Relaxed surfaces of TaReP2 (P-6m2)

Miller indices refer to the conventional cell with roughly a = 3.2 Å, c = 6.5 Å. A slab's termination, or an adsorbate's site, needn't be the most stable one. Unless it was free, the lattice is the bulk crystal's, which may come from another functional.

A (10-12) slab (14 P, 7 Re and 7 Ta atoms), relaxed in r2SCAN with the first 12 atoms held:
28
Lattice="3.2742 0 0 0 8.5331 0 0 0 28.006" pbc="T T F"
P 1.637 7.664 11.687
P 0 3.488 11.769
Ta 0 0.995 12.081
Re 1.637 5.262 12.081
P 0 5.779 13.806
P 1.637 1.604 13.887
Re 0 3.377 14.2
Ta 1.637 7.644 14.2
P 1.637 3.895 15.925
P 0 8.252 16.006
Re 1.637 1.493 16.319
Ta 0 5.759 16.319
P 1.637 2.719 7.37
P 0 7.179 7.455
Ta 0 4.558 7.944
Re 1.637 0.34 8.051
P 0 0.979 9.593
P 1.637 5.349 9.598
Ta 1.637 2.889 9.955
Re 0 7.118 9.955
P 0 2.066 18.012
P 1.637 6.481 18.076
Ta 1.637 3.926 18.45
Re 0 8.205 18.42
Re 1.637 6.494 20.3
Ta 0 2.203 20.362
P 0 4.739 20.531
P 1.637 0.336 20.55

A (10-11) slab (12 P, 6 Re and 6 Ta atoms), relaxed in r2SCAN with the first 8 atoms held:
24
Lattice="3.2742 0 0 1.6371 6.9781 0 0 0 29.3905" pbc="T T F"
Ta 1.637 4.674 12.632
P 3.274 2.777 12.823
Re 3.274 0.609 13.927
P 3.274 5.802 14.168
Ta 3.274 3.521 15.223
P 1.637 1.625 15.414
Re 3.274 6.434 16.518
P 1.637 4.65 16.759
P 3.274 4.793 7.598
Ta 1.637 6.671 7.66
P 1.637 1.093 8.821
Re 3.274 2.817 8.976
Ta 3.274 5.826 9.99
P 1.637 3.933 10.271
Re 1.637 1.753 11.293
P 0 0 11.576
Ta 1.637 2.355 17.8
P 3.274 0.474 18.025
Re 1.637 5.309 19.089
P 3.274 3.517 19.263
Ta 3.274 1.272 20.388
P 3.274 6.365 20.716
Re 3.274 4.152 21.416
P 1.637 2.574 21.981

A (20-23) slab (18 P, 9 Re and 9 Ta atoms), relaxed in r2SCAN with the first 15 atoms held:
36
Lattice="3.2742 0 0 1.6371 15.3289 0 0 0 25.0573" pbc="T T F"
P 3.274 13.034 10.466
Re 1.637 14.834 10.531
P 1.637 8.707 10.988
Ta 3.274 10.608 11.12
P 3.274 4.583 11.646
Re 1.637 6.383 11.71
P 1.637 0.256 12.168
Ta 3.274 2.157 12.3
P 1.637 11.461 12.825
Re 3.274 13.26 12.89
P 3.274 7.134 13.347
Ta 1.637 9.035 13.479
P 1.637 3.009 14.005
Re 3.274 4.809 14.069
P 1.637 14.011 14.527
P 1.637 3.086 7.387
Ta 3.274 4.94 7.754
P 1.637 14.492 8.045
Re 1.637 0.902 8.43
P 3.274 10.136 8.553
Ta 1.637 12.01 8.922
P 1.637 6.171 9.129
Re 3.274 7.879 9.525
P 3.274 1.802 9.85
Ta 1.637 3.731 9.908
Ta 1.637 0.569 14.688
P 3.274 9.972 15.076
Re 1.637 11.708 15.235
P 1.637 5.559 15.843
Ta 3.274 7.532 15.816
Re 1.637 3.23 16.228
P 3.274 1.6 16.741
Ta 1.637 14.451 16.851
Re 3.274 10.35 17.273
P 3.274 12.698 17.345
P 1.637 8.669 17.549

A (10-10) slab (12 P, 6 Re and 6 Ta atoms), relaxed in r2SCAN with the first 8 atoms held:
24
Lattice="3.2742 0 0 0 6.376 0 0 0 30.0228" pbc="T T F"
Ta 0 0 13.121
Re 0 3.188 13.121
P 1.637 1.655 14.066
P 1.637 4.721 14.066
Ta 1.637 0 15.957
Re 1.637 3.188 15.957
P 0 1.655 16.902
P 0 4.721 16.902
Ta 0 0 7.609
Re 0 3.188 7.822
P 1.637 1.611 8.328
P 1.637 4.765 8.328
Ta 1.637 0 10.249
Re 1.637 3.188 10.242
P 0 1.673 11.223
P 0 4.703 11.223
Ta 0 0 18.798
Re 0 3.188 18.776
P 1.637 1.652 19.744
P 1.637 4.724 19.744
Ta 1.637 0 21.599
Re 1.637 3.188 21.586
P 0 1.721 22.677
P 0 4.655 22.677

A (11-24) slab (18 P, 9 Re and 9 Ta atoms), relaxed in r2SCAN:
36
Lattice="5.671 0 0 0 9.1397 0 0 0 24.1239" pbc="T T F"
P 1.982 3.164 7.349
P 1.873 7.902 7.513
Ta 2.766 5.47 7.716
Re 2.871 0.916 7.812
P 4.827 2.015 8.335
P 4.803 6.663 8.4
Ta 0.06 4.315 8.703
Re 5.634 8.898 8.726
P 1.821 0.871 9.776
Ta 2.845 3.247 9.796
Re 2.875 7.798 9.789
P 1.841 5.58 9.889
Ta 5.648 2.112 10.915
Re 5.553 6.691 10.851
P 4.685 8.92 10.877
P 4.75 4.4 10.975
P 1.844 7.696 11.972
Ta 2.804 0.929 12.062
Re 2.922 5.499 12.062
P 1.844 3.302 12.152
P 4.75 6.598 13.149
P 4.685 2.078 13.247
Ta 5.648 8.886 13.208
Re 5.553 4.307 13.273
P 1.841 5.418 14.235
P 1.821 0.987 14.348
Re 2.875 3.2 14.334
Ta 2.845 7.751 14.328
Re 5.634 2.1 15.398
Ta 0.06 6.684 15.421
P 4.803 4.335 15.724
P 4.827 8.983 15.789
Re 2.871 0.942 16.312
Ta 2.766 5.528 16.407
P 1.873 3.096 16.611
P 1.982 7.834 16.775
